Relaxed structures: Pnma Co2Si(101) on Pnnm NiSb2(110)

3 cells of Co2Si(101) on 3 of NiSb2(110), with [1-1-1] along [1-11]; the film is strained by +3.7% and −2.5% in the plane and −0.4% along its normal. The learned potential PET-MAD placed the film on the substrate, for up to three pairs of terminations. DFT then relaxed up to 6 Å on each side of the interface, with the rest of the substrate held and the rest of the film rigid, and the same atoms of each slab alone.

The interface (72 Co, 18 Ni, 36 Sb and 36 Si atoms), relaxed in r2SCAN+rVV10:
162
Lattice="3.848 8.1468 0 -7.6959 8.1468 0 0 0 35.84" pbc="T T F"
Sb -3.85 5.567 6.706
Sb -0.002 5.567 6.706
Sb -3.85 13.713 6.706
Sb 0 2.661 7.323
Sb -3.848 10.808 7.323
Sb 0 10.808 7.323
Sb -5.775 8.121 8.226
Sb -1.927 8.121 8.226
Sb 1.921 8.121 8.226
Ni -1.924 2.464 9.026
Ni -3.851 6.562 8.999
Ni -0.003 6.562 8.999
Ni -5.772 10.611 9.026
Ni -1.924 10.611 9.026
Ni -3.851 14.709 8.999
Sb -1.925 4.962 9.417
Sb 1.922 4.962 9.417
Sb -1.925 13.109 9.417
Sb 0.002 2.209 10.617
Sb -3.846 10.356 10.617
Sb 0.002 10.356 10.617
Sb -3.848 7.582 11.254
Sb 0 7.582 11.254
Sb -3.848 15.729 11.254
Sb -1.924 4.888 12.378
Sb 1.924 4.888 12.378
Sb -1.924 13.035 12.378
Ni -5.788 7.369 12.893
Ni -1.888 7.378 12.941
Ni 0.019 11.433 12.915
Ni -0.019 3.285 12.964
Ni 1.905 7.342 12.957
Ni -3.82 11.427 12.979
Sb -5.777 9.861 13.429
Sb 1.912 9.814 13.532
Sb -1.871 9.853 13.513
Sb -3.86 7.244 14.479
Sb -3.832 15.191 14.532
Sb 0 7.083 14.7
Sb -3.835 4.381 15.134
Sb -0.096 4.216 15.319
Sb -3.773 12.396 15.362
Sb -5.865 9.812 16.394
Sb -1.771 9.922 16.524
Sb 1.901 9.745 16.632
Ni -7.653 8.113 16.771
Ni -3.754 8.447 16.759
Ni -1.719 12.359 16.916
Ni -2.182 3.996 16.954
Sb -2.138 6.442 17.015
Ni -5.787 12.161 16.968
Sb 1.853 6.432 17.133
Sb -5.521 6.735 17.17
Ni -0.073 8.249 17.444
Co -0.119 10.825 18.315
Co 2.362 8.24 18.675
Co -2.949 13.521 18.679
Si 0.673 4.405 18.88
Co -4.141 5.074 18.912
Si -4.342 9.796 18.86
Co -6.525 10.377 18.898
Co -1.522 2.562 18.987
Co -1.489 5.04 19.091
Co -3.91 7.582 19.059
Co -6.736 7.862 19.079
Co -2.1 9.413 19.108
Si -1.631 7.27 19.343
Co -4.672 12.038 19.291
Co 0.518 6.655 19.36
Si -2.008 11.732 19.474
Si 0.518 9.109 19.645
Si -4.601 14.55 19.786
Si -2.911 3.752 20.335
Si -0.257 1.137 20.365
Si -5.449 6.452 20.357
Co -5.371 8.927 20.735
Co -0.246 3.501 20.766
Co -2.903 6.173 20.821
Co -0.771 10.454 20.973
Co -3.409 10.638 20.988
Co 1.665 5.201 21.055
Co 1.824 7.76 21.087
Co -3.324 13.117 21.057
Co -0.776 7.994 21.215
Si -3.103 8.43 21.21
Si -5.685 11.131 21.199
Si -0.578 5.729 21.263
Co 1.785 10.166 21.543
Co -0.818 12.85 21.541
Co -3.332 15.604 21.588
Co 0.518 1.748 22.424
Co -2.066 4.436 22.413
Co -4.636 7.169 22.412
Si 2.863 6.175 22.75
Si -2.294 11.603 22.764
Si 0.363 8.946 22.88
Co -1.949 9.396 22.937
Co -4.638 9.613 22.947
Co -4.538 12.103 22.938
Co 0.475 4.181 22.97
Co 0.621 6.689 22.963
Co -2.1 6.888 22.974
Co -0.041 11.123 23.234
Co 2.575 8.388 23.268
Co -2.588 13.818 23.256
Si -1.247 2.687 23.578
Si -3.827 5.398 23.56
Si -6.36 8.132 23.597
Si -0.82 5.526 24.338
Si -3.385 8.242 24.338
Si -5.95 10.957 24.338
Co 1.836 5.261 24.684
Co -0.729 7.976 24.684
Co -3.295 10.692 24.684
Co 0.03 1.326 24.954
Co -2.536 4.042 24.954
Co -5.101 6.757 24.954
Co 1.205 9.687 25.015
Co -1.36 12.403 25.015
Co -3.926 15.118 25.015
Si 1.523 7.467 25.145
Si -1.042 10.183 25.145
Si -3.607 12.898 25.145
Co -0.011 3.764 25.459
Co -2.577 6.48 25.459
Co -5.142 9.195 25.459
Co 0.055 6.211 26.332
Co -2.51 8.927 26.332
Co -5.075 11.642 26.332
Si -1.476 2.521 26.729
Si -4.042 5.236 26.729
Si -6.607 7.952 26.729
Co 2.572 5.92 26.919
Co 2.672 8.443 26.863
Co 0.007 8.636 26.919
Co 0.107 11.158 26.863
Co -2.558 11.351 26.919
Co -2.459 13.874 26.863
Co 0.786 2.029 27.138
Co -1.779 4.744 27.138
Co -4.344 7.46 27.138
Si 0.821 4.399 27.44
Si -1.744 7.114 27.44
Si -4.309 9.83 27.44
Si 1.444 7.413 28.492
Si -1.121 10.129 28.492
Si -3.686 12.844 28.492
Co 1.311 9.742 28.634
Co -1.255 12.458 28.634
Co -3.82 15.174 28.634
Co -0.607 3.312 28.844
Co -0.377 5.814 28.786
Co -3.173 6.027 28.844
Co -2.942 8.53 28.786
Co -5.738 8.743 28.844
Co -5.507 11.245 28.786
Si -0.274 1.105 28.991
Si -2.84 3.82 28.991
Si -5.405 6.536 28.991
Co 1.904 5.34 29.174
Co -0.661 8.055 29.174
Co -3.226 10.771 29.174

The strained slab of Pnma Co2Si(101) alone (72 Co and 36 Si atoms), relaxed in r2SCAN+rVV10:
108
Lattice="3.848 8.1468 0 -7.6959 8.1468 0 0 0 24" pbc="T T F"
Co 2.508 8.319 6.78
Co -0.057 11.034 6.78
Co -2.623 13.75 6.78
Si 0.827 4.413 6.887
Si -1.738 7.128 6.888
Si -4.303 9.844 6.888
Co -1.416 4.92 7.13
Co -3.982 7.636 7.13
Co -6.547 10.352 7.13
Co -1.643 2.397 7.162
Co -4.208 5.113 7.162
Co -6.774 7.828 7.162
Co 0.501 6.613 7.336
Co -2.064 9.328 7.336
Co -4.63 12.044 7.336
Si 2.92 6.208 7.405
Si 0.355 8.924 7.406
Si -2.211 11.639 7.405
Si -0.273 1.099 8.521
Si -2.838 3.814 8.521
Si -5.404 6.53 8.521
Co -0.259 3.481 8.8
Co -2.824 6.196 8.8
Co -5.389 8.912 8.8
Co 1.809 7.72 9.04
Co -0.757 10.435 9.04
Co -3.322 13.151 9.04
Co 1.72 5.218 9.101
Co -0.846 7.934 9.101
Co -3.411 10.649 9.101
Si -0.549 5.71 9.233
Si -3.114 8.425 9.233
Si -5.679 11.141 9.233
Co 1.779 10.156 9.632
Co -0.786 12.871 9.632
Co -3.351 15.587 9.632
Co 0.55 1.751 10.498
Co -2.016 4.467 10.498
Co -4.581 7.182 10.498
Si 2.869 6.182 10.801
Si 0.303 8.897 10.801
Si -2.262 11.613 10.801
Co 0.504 4.184 10.992
Co 0.618 6.678 10.964
Co -2.062 6.9 10.992
Co -1.947 9.394 10.964
Co -4.627 9.616 10.992
Co -4.513 12.109 10.964
Co 2.552 8.387 11.284
Co -0.013 11.103 11.284
Co -2.578 13.819 11.285
Si -1.226 2.686 11.624
Si -3.791 5.402 11.624
Si -6.356 8.118 11.624
Si -0.805 5.525 12.37
Si -3.37 8.24 12.37
Si -5.935 10.956 12.37
Co 1.851 5.259 12.717
Co -0.714 7.975 12.717
Co -3.279 10.691 12.717
Co 0.045 1.325 12.987
Co -2.521 4.04 12.987
Co -5.086 6.756 12.987
Co 1.22 9.686 13.048
Co -1.345 12.402 13.048
Co -3.91 15.117 13.048
Si 1.538 7.466 13.178
Si -1.027 10.181 13.178
Si -3.592 12.897 13.178
Co 0.004 3.763 13.492
Co -2.562 6.478 13.492
Co -5.127 9.194 13.492
Co 0.071 6.21 14.365
Co -2.495 8.925 14.365
Co -5.06 11.641 14.365
Si -1.461 2.519 14.762
Si -4.027 5.235 14.762
Si -6.592 7.95 14.762
Co 2.687 8.441 14.896
Co 0.122 11.157 14.896
Co -2.444 13.873 14.896
Co 2.587 5.919 14.952
Co 0.022 8.634 14.952
Co -2.543 11.35 14.952
Co 0.801 2.027 15.171
Co -1.764 4.743 15.171
Co -4.329 7.458 15.171
Si 0.837 4.397 15.472
Si -1.729 7.113 15.472
Si -4.294 9.828 15.472
Si 1.46 7.412 16.524
Si -1.106 10.127 16.524
Si -3.671 12.843 16.524
Co 1.326 9.741 16.667
Co -1.239 12.457 16.667
Co -3.805 15.172 16.667
Co -0.361 5.812 16.818
Co -2.927 8.528 16.818
Co -5.492 11.244 16.818
Co -0.592 3.31 16.877
Co -3.158 6.026 16.877
Co -5.723 8.742 16.877
Si -0.259 1.103 17.024
Si -2.825 3.819 17.024
Si -5.39 6.535 17.024
Co 1.92 5.338 17.207
Co -0.646 8.054 17.207
Co -3.211 10.769 17.207

The interface (72 Co, 18 Ni, 36 Sb and 36 Si atoms), relaxed in r2SCAN+rVV10:
162
Lattice="3.848 8.1468 0 -7.6959 8.1468 0 0 0 35.84" pbc="T T F"
Sb -3.85 5.567 6.556
Sb -0.002 5.567 6.556
Sb -3.85 13.713 6.556
Sb 0 2.661 7.172
Sb -3.848 10.808 7.172
Sb 0 10.808 7.172
Sb -5.775 8.121 8.075
Sb -1.927 8.121 8.075
Sb 1.921 8.121 8.075
Ni -3.851 6.562 8.849
Ni -0.003 6.562 8.849
Ni -3.851 14.709 8.849
Ni -1.924 2.464 8.875
Ni -5.772 10.611 8.875
Ni -1.924 10.611 8.875
Sb -1.925 4.962 9.267
Sb 1.922 4.962 9.267
Sb -1.925 13.109 9.267
Sb 0.002 2.209 10.466
Sb -3.846 10.356 10.466
Sb 0.002 10.356 10.466
Sb -3.848 7.582 11.104
Sb 0 7.582 11.104
Sb -3.848 15.729 11.104
Sb -1.924 4.888 12.228
Sb 1.924 4.888 12.228
Sb -1.924 13.035 12.228
Ni 0.024 3.293 12.773
Ni -5.77 7.36 12.798
Ni -1.904 7.364 12.799
Ni 1.906 7.374 12.751
Ni -3.856 11.433 12.805
Ni -0.02 11.427 12.793
Sb 1.922 9.859 13.246
Sb -5.771 9.831 13.386
Sb -1.942 9.845 13.403
Sb -3.819 7.075 14.433
Sb 0.03 7.203 14.44
Sb -3.898 15.256 14.381
Sb -3.931 4.242 15.137
Sb 0.177 4.332 15.05
Sb -3.914 12.386 15.138
Sb 2.031 9.936 16.145
Sb -5.596 9.796 16.431
Ni -1.84 4.231 16.497
Sb -1.983 9.655 16.561
Ni -0.058 0.084 16.688
Sb -5.908 6.443 16.717
Ni 0.19 8.338 16.725
Ni -3.832 7.962 16.819
Ni -2.021 12.113 16.824
Ni 1.903 4.075 16.874
Sb 1.9 6.521 17.206
Sb -1.502 6.502 17.381
Si -1.765 3.539 18.585
Si -7.006 9.148 18.618
Co 2.083 9.308 18.639
Si -4.175 6.457 18.665
Co -0.42 12.165 18.738
Co -3.253 14.957 18.826
Co -2.339 10.48 18.942
Co -0.054 5.008 18.971
Co -2.575 7.949 19.049
Co -5.358 10.673 18.966
Co 0.177 7.57 19.062
Si -0.183 9.813 19.096
Si -2.819 12.667 19.082
Co -5.078 13.129 19.081
Co -2.534 5.394 19.705
Si 2.356 7.2 19.665
Co -5.199 8.176 19.659
Co -0.116 2.676 19.802
Co -2.668 2.96 20.51
Co -5.22 5.712 20.473
Co -0.011 0.326 20.632
Si -3.623 9.498 20.578
Si 1.466 3.98 20.72
Si -1.095 6.739 20.764
Co -1.379 8.966 20.91
Co -1.312 11.446 20.914
Co -3.95 11.675 20.878
Co 1.233 8.701 20.992
Co -3.864 14.127 21.013
Co 1.067 6.151 21.068
Co -0.815 4.498 21.297
Co -3.364 7.26 21.278
Co -5.849 9.953 21.298
Si -3.46 4.76 21.654
Si -5.963 7.481 21.656
Si -0.928 2.034 21.751
Si 2.552 7.355 22.38
Si -0.041 10.092 22.369
Si -2.577 12.773 22.359
Co -2.651 10.349 22.637
Co -0.107 7.652 22.709
Co -5.2 13.038 22.705
Co 0.57 3.204 23.022
Co -2.167 3.436 23.02
Co -2.027 5.931 23.021
Co -4.702 6.134 23.003
Co -4.572 8.632 23.042
Co -7.24 8.853 23.035
Si 0.233 5.423 23.207
Si -2.33 8.153 23.187
Si -4.871 10.853 23.197
Co 1.73 9.13 23.531
Co -0.837 11.847 23.529
Co -3.38 14.553 23.528
Co 1.742 6.691 24.396
Co -0.823 9.406 24.396
Co -3.388 12.122 24.396
Si -0.609 2.235 24.751
Si -3.174 4.95 24.751
Si -5.74 7.666 24.751
Co 1.762 4.236 24.932
Co -0.924 4.45 24.908
Co -0.803 6.952 24.932
Co -3.489 7.165 24.908
Co -3.369 9.668 24.932
Co -6.055 9.881 24.908
Co 3.55 8.18 25.216
Co 0.984 10.895 25.216
Co -1.581 13.611 25.216
Si 0.898 8.433 25.54
Si -1.668 11.149 25.54
Si -4.233 13.864 25.54
Si 0.505 5.605 26.276
Si -2.061 8.32 26.276
Si -4.626 11.036 26.276
Co 0.413 3.157 26.658
Co -2.153 5.872 26.658
Co -4.718 8.588 26.658
Co 2.227 7.101 26.927
Co 2.293 9.585 26.94
Co -0.339 9.817 26.927
Co -0.272 12.3 26.94
Co -2.904 12.532 26.927
Co -2.837 15.016 26.94
Si -1.837 3.669 27.12
Si -4.402 6.384 27.12
Si -6.967 9.1 27.12
Co -0.267 7.395 27.412
Co -2.832 10.111 27.412
Co -5.397 12.826 27.412
Co -0.353 4.946 28.28
Co -2.918 7.662 28.28
Co -5.483 10.377 28.28
Co -0.344 2.461 28.762
Co -2.909 5.176 28.762
Co -5.474 7.892 28.762
Co 3.391 8.136 28.751
Si 1.184 8.656 28.776
Co 0.826 10.852 28.751
Si -1.382 11.372 28.776
Co -1.739 13.567 28.751
Si -3.947 14.088 28.776
Co 1.436 6.374 29.043
Co -1.129 9.09 29.043
Co -3.694 11.806 29.043
Si 1.349 3.969 29.331
Si -1.216 6.685 29.331
Si -3.781 9.401 29.331

The strained slab of Pnma Co2Si(101) alone (72 Co and 36 Si atoms), relaxed in r2SCAN+rVV10:
108
Lattice="3.848 8.1468 0 -7.6959 8.1468 0 0 0 24" pbc="T T F"
Si -1.727 3.678 6.625
Si -4.293 6.395 6.627
Si -6.862 9.109 6.624
Co 2.019 9.401 6.916
Co -0.547 12.118 6.917
Co -3.114 14.833 6.916
Si 2.259 7.113 7.131
Si -0.304 9.83 7.132
Si -2.87 12.545 7.131
Co -0.019 5.191 7.187
Co 0.039 7.619 7.207
Co -2.586 7.908 7.187
Co -2.524 10.335 7.207
Co -5.153 10.623 7.187
Co -5.09 13.05 7.207
Co -0.044 2.682 7.67
Co -2.608 5.398 7.668
Co -5.177 8.114 7.668
Co -0.12 0.235 8.556
Co -2.684 2.951 8.555
Co -5.251 5.667 8.556
Si 1.441 3.965 8.834
Si -1.125 6.681 8.834
Si -3.691 9.396 8.833
Co 1.159 6.194 9.036
Co 1.228 8.688 9.025
Co -1.407 8.91 9.036
Co -1.337 11.404 9.025
Co -3.972 11.625 9.035
Co -3.903 14.119 9.025
Co -0.813 4.468 9.305
Co -3.379 7.184 9.304
Co -5.944 9.899 9.306
Si -0.883 2.033 9.671
Si -3.448 4.748 9.669
Si -6.013 7.464 9.671
Si 2.55 7.357 10.409
Si -0.015 10.072 10.409
Si -2.581 12.788 10.409
Co -0.074 7.616 10.743
Co -2.639 10.331 10.742
Co -5.204 13.047 10.742
Co -2.149 3.404 11.038
Co -4.714 6.119 11.038
Co -7.28 8.835 11.038
Co 0.544 3.185 11.053
Co -2.021 5.901 11.053
Co -4.586 8.616 11.053
Si 0.232 5.404 11.22
Si -2.333 8.12 11.22
Si -4.898 10.835 11.22
Co 1.734 9.117 11.568
Co -0.832 11.832 11.568
Co -3.397 14.548 11.568
Co 1.727 6.675 12.426
Co -0.838 9.39 12.426
Co -3.403 12.106 12.426
Si -0.624 2.219 12.781
Si -3.189 4.935 12.781
Si -5.755 7.65 12.781
Co -0.939 4.434 12.938
Co -3.504 7.15 12.938
Co -6.07 9.865 12.938
Co 1.747 4.221 12.962
Co -0.818 6.936 12.962
Co -3.384 9.652 12.962
Co 3.534 8.164 13.246
Co 0.969 10.88 13.246
Co -1.596 13.595 13.246
Si 0.882 8.417 13.57
Si -1.683 11.133 13.57
Si -4.248 13.848 13.57
Si 0.49 5.589 14.306
Si -2.076 8.305 14.306
Si -4.641 11.02 14.306
Co 0.398 3.141 14.688
Co -2.168 5.857 14.688
Co -4.733 8.572 14.688
Co 2.211 7.085 14.957
Co 2.278 9.569 14.97
Co -0.354 9.801 14.957
Co -0.287 12.285 14.97
Co -2.919 12.517 14.957
Co -2.852 15 14.97
Si -1.852 3.653 15.15
Si -4.417 6.369 15.15
Si -6.982 9.084 15.15
Co -0.282 7.38 15.442
Co -2.847 10.095 15.442
Co -5.412 12.811 15.442
Co -0.368 4.931 16.311
Co -2.933 7.646 16.311
Co -5.498 10.362 16.311
Co -0.359 2.445 16.792
Co -2.924 5.16 16.792
Co -5.49 7.876 16.792
Co 3.376 8.121 16.781
Si 1.168 8.641 16.806
Co 0.811 10.836 16.781
Si -1.397 11.356 16.806
Co -1.755 13.552 16.781
Si -3.962 14.072 16.806
Co 1.421 6.359 17.073
Co -1.144 9.074 17.073
Co -3.71 11.79 17.073
Si 1.334 3.954 17.361
Si -1.231 6.669 17.361
Si -3.796 9.385 17.361

The interface (72 Co, 18 Ni, 36 Sb and 36 Si atoms), relaxed in r2SCAN+rVV10:
162
Lattice="3.848 8.1468 0 -7.6959 8.1468 0 0 0 35.84" pbc="T T F"
Sb -1.926 3.24 6.66
Sb -5.774 11.387 6.66
Sb -1.926 11.387 6.66
Ni -0.003 1.693 7.242
Ni -3.851 9.839 7.242
Ni -0.003 9.839 7.242
Ni -1.925 5.647 7.323
Ni 1.923 5.647 7.323
Ni -1.925 13.793 7.323
Sb -5.774 8.177 7.509
Sb -1.926 8.177 7.509
Sb 1.922 8.177 7.509
Sb -3.848 5.512 8.803
Sb 0 5.512 8.803
Sb -3.848 13.659 8.803
Sb 0 2.738 9.465
Sb -3.848 10.885 9.465
Sb 0 10.885 9.465
Sb -5.772 8.16 10.412
Sb -1.924 8.16 10.412
Sb 1.924 8.16 10.412
Ni -1.925 2.477 11.13
Ni -3.848 6.568 11.101
Ni 0 6.568 11.101
Ni -5.773 10.624 11.13
Ni -1.925 10.624 11.13
Ni -3.848 14.714 11.101
Sb -1.924 4.962 11.675
Sb 1.924 4.962 11.675
Sb -1.924 13.109 11.675
Sb -3.851 10.26 12.743
Sb -0.005 2.238 12.845
Sb 0.006 10.42 12.875
Sb 0.006 7.639 13.418
Sb -3.861 15.75 13.438
Sb -3.874 7.507 13.451
Sb 1.913 5.006 14.457
Sb -2.011 12.883 14.5
Sb -1.847 4.8 14.568
Ni -4.055 11.415 14.847
Ni 0.15 3.322 15.103
Ni -5.806 7.225 15.12
Ni -1.936 7.301 15.058
Ni 1.929 7.404 15.163
Ni 0.064 11.391 15.216
Sb -5.743 9.695 15.908
Sb -0.062 6.996 16.678
Sb -1.546 9.703 16.733
Sb 1.654 9.684 16.662
Sb -3.864 15.196 16.848
Sb -3.665 7.564 16.963
Sb -3.938 12.166 17.087
Sb -4.1 4.675 17.167
Sb 0.61 4.162 17.357
Co 2.531 5.638 18.563
Co -0.017 8.539 18.558
Co -5.212 8.845 18.696
Co -2.616 11.106 18.725
Si 0.301 1.34 19.031
Co -0.036 5.977 19.026
Co -2.832 6.155 19.034
Co -2.574 8.701 19.005
Co -5.307 11.365 19.037
Si -2.331 3.968 19.149
Si -5.129 6.667 19.201
Co 1.874 9.914 19.249
Co -3.425 15.429 19.281
Co -0.13 3.482 19.48
Co -0.843 12.624 19.471
Si 1.725 7.496 19.626
Si -0.793 10.244 19.734
Si -3.434 12.911 19.782
Si -1.314 7.381 20.331
Si -3.93 10.022 20.331
Si 1.396 4.748 20.471
Co -3.936 7.677 20.799
Co -1.386 5.022 20.878
Co -6.379 10.281 20.894
Co 3.106 8.647 21.118
Co 0.45 8.862 21.056
Co -2.162 11.541 21.145
Co -4.682 14.32 21.084
Co 0.546 11.37 21.166
Co -2.066 14.059 21.192
Si -3.625 5.461 21.317
Si -6.195 8.114 21.299
Si -1.097 2.689 21.374
Co 0.447 6.459 21.584
Co -2.108 9.131 21.584
Co -4.644 11.822 21.619
Co 0.454 3.984 22.417
Co -2.103 6.722 22.475
Co -4.671 9.409 22.474
Si 1.942 7.681 22.833
Si -0.644 10.379 22.842
Si -3.216 13.089 22.887
Co 0.48 1.541 23.037
Co -2.073 4.269 23.044
Co -4.639 6.973 23.029
Co 1.605 9.889 23.031
Co -0.945 12.606 23.021
Co -3.507 15.324 23.018
Co 2.249 5.476 23.297
Co -0.302 8.188 23.297
Co -2.875 10.883 23.321
Si -0.347 5.748 23.618
Si -2.916 8.465 23.634
Si -5.503 11.176 23.639
Si -0.789 2.907 24.399
Si -3.355 5.622 24.399
Si -5.92 8.338 24.399
Co 2.968 8.603 24.745
Co 0.403 11.319 24.745
Co -2.163 14.034 24.745
Co 0.927 4.391 25.015
Co -1.639 7.106 25.015
Co -4.204 9.822 25.015
Co 1.034 6.892 25.076
Co -1.532 9.608 25.076
Co -4.097 12.323 25.076
Si 0.715 9.112 25.206
Si -1.85 11.828 25.206
Si -4.415 14.543 25.206
Co -1.598 4.669 25.52
Co -4.163 7.384 25.52
Co -6.729 10.1 25.52
Co -1.665 2.222 26.393
Co -4.23 4.937 26.393
Co -6.795 7.653 26.393
Si -0.133 5.912 26.79
Si -2.698 8.628 26.79
Si -5.263 11.343 26.79
Co 2.132 5.421 26.924
Co -0.433 8.137 26.924
Co -2.998 10.852 26.924
Co 2.232 7.944 26.98
Co -0.334 10.659 26.98
Co -2.899 13.375 26.98
Co 0.17 3.688 27.199
Co -2.396 6.404 27.199
Co -4.961 9.12 27.199
Si 0.135 1.319 27.501
Si -2.431 4.034 27.501
Si -4.996 6.75 27.501
Si 0.794 9.167 28.553
Si -1.771 11.882 28.553
Si -4.336 14.598 28.553
Co 0.928 6.837 28.695
Co -1.637 9.553 28.695
Co -4.203 12.268 28.695
Co -1.233 2.619 28.847
Co -3.798 5.334 28.847
Co -6.363 8.05 28.847
Co -1.002 5.121 28.905
Co -3.567 7.837 28.905
Co -6.133 10.552 28.905
Si 1.231 4.612 29.052
Si -1.335 7.328 29.052
Si -3.9 10.043 29.052
Co 2.9 8.524 29.235
Co 0.334 11.24 29.235
Co -2.231 13.955 29.235
